Relaxed crystal structures

CsKTeS2 (Cmc21), relaxed in r2SCAN+rVV10:
{"group": "Cmc2_1", "cell": {"a": 7.548, "b": 11.114, "c": 7.796}, "sites": [["K", "4a", 0, 0.0683, 0], ["Cs", "4a", 0, 0.3966, 0.8119], ["Te", "4a", 0, 0.277, 0.3487], ["S", "8b", 0.2507, 0.3467, 0.1796]]}

Cs2NaSbS4 (I-42m), relaxed in r2SCAN+rVV10:
{"group": "I-42m", "cell": {"a": 8.319, "c": 7.241}, "sites": [["Cs", "4c", 0, 0.5, 0], ["Na", "2b", 0, 0, 0.5], ["Sb", "2a", 0, 0, 0], ["S", "8i", 0.1573, 0.1573, 0.2017]]}

Cs2CaSnS4 (I-42m), relaxed in r2SCAN:
{"group": "I-42m", "cell": {"a": 8.429, "c": 7.181}, "sites": [["Cs", "4c", 0, 0.5, 0], ["Ca", "2b", 0, 0, 0.5], ["Sn", "2a", 0, 0, 0], ["S", "8i", 0.1568, 0.1568, 0.215]]}

Cs2KSbS4 (I-42m), relaxed in r2SCAN+rVV10:
{"group": "I-42m", "cell": {"a": 8.317, "c": 7.757}, "sites": [["Cs", "4c", 0, 0.5, 0], ["K", "2b", 0, 0, 0.5], ["Sb", "2a", 0, 0, 0], ["S", "8i", 0.1615, 0.1615, 0.1805]]}

Cs2LiSbS4 (I-42m), relaxed in r2SCAN+rVV10:
{"group": "I-42m", "cell": {"a": 8.291, "c": 6.904}, "sites": [["Cs", "4c", 0, 0.5, 0], ["Li", "2b", 0, 0, 0.5], ["Sb", "2a", 0, 0, 0], ["S", "8i", 0.1532, 0.1532, 0.2211]]}

Cs2LiSbS4 (C2), relaxed in r2SCAN:
{"group": "C2", "cell": {"a": 7.683, "b": 12.315, "c": 6.096, "beta": 112.89}, "sites": [["Cs", "2a", 0, 0.36, 0], ["Cs", "2b", 0, 0.6463, 0.5], ["Li", "2b", 0, 0.0084, 0.5], ["Sb", "2a", 0, -0.0016, 0], ["S", "4c", 0.1905, 0.107, 0.8695], ["S", "4c", 0.1879, 0.8967, 0.3318]]}

Cs2NaNbS4 (I-42m), relaxed in r2SCAN+rVV10:
{"group": "I-42m", "cell": {"a": 8.353, "c": 7.155}, "sites": [["Cs", "4c", 0, 0.5, 0], ["Na", "2b", 0, 0, 0.5], ["Nb", "2a", 0, 0, 0], ["S", "8i", 0.1545, 0.1545, 0.1934]]}

Cs2NaSbS4 (C2), relaxed in r2SCAN+rVV10:
{"group": "C2", "cell": {"a": 7.671, "b": 11.942, "c": 6.544, "beta": 114.7}, "sites": [["Cs", "2a", 0, 0.36, 0], ["Cs", "2b", 0, 0.6427, 0.5], ["Na", "2b", 0, 0.0178, 0.5], ["Sb", "2a", 0, -0.0071, 0], ["S", "4c", 0.2044, 0.1084, 0.9077], ["S", "4c", 0.1912, 0.8868, 0.3159]]}

Cs2LiNbS4 (C2), relaxed in r2SCAN:
{"group": "C2", "cell": {"a": 7.625, "b": 12.421, "c": 5.974, "beta": 112.31}, "sites": [["Cs", "2a", 0, 0.36, 0], ["Cs", "2b", 0, 0.6548, 0.5], ["Li", "2b", 0, 0.0129, 0.5], ["Nb", "2a", 0, 0.0034, 0], ["S", "4c", 0.1884, 0.1082, 0.8712], ["S", "4c", 0.1829, 0.9039, 0.3258]]}

Cs2NaSbSe4 (I-42m), relaxed in r2SCAN+rVV10:
{"group": "I-42m", "cell": {"a": 8.603, "c": 7.448}, "sites": [["Cs", "4c", 0, 0.5, 0], ["Na", "2b", 0, 0, 0.5], ["Sb", "2a", 0, 0, 0], ["Se", "8i", 0.1623, 0.1623, 0.2065]]}

Cs2NaSbSe4 (I-42m), relaxed in PBEsol:
{"group": "I-42m", "cell": {"a": 8.553, "c": 7.47}, "sites": [["Cs", "4c", 0, 0.5, 0], ["Na", "2b", 0, 0, 0.5], ["Sb", "2a", 0, 0, 0], ["Se", "8i", 0.1639, 0.1639, 0.2053]]}
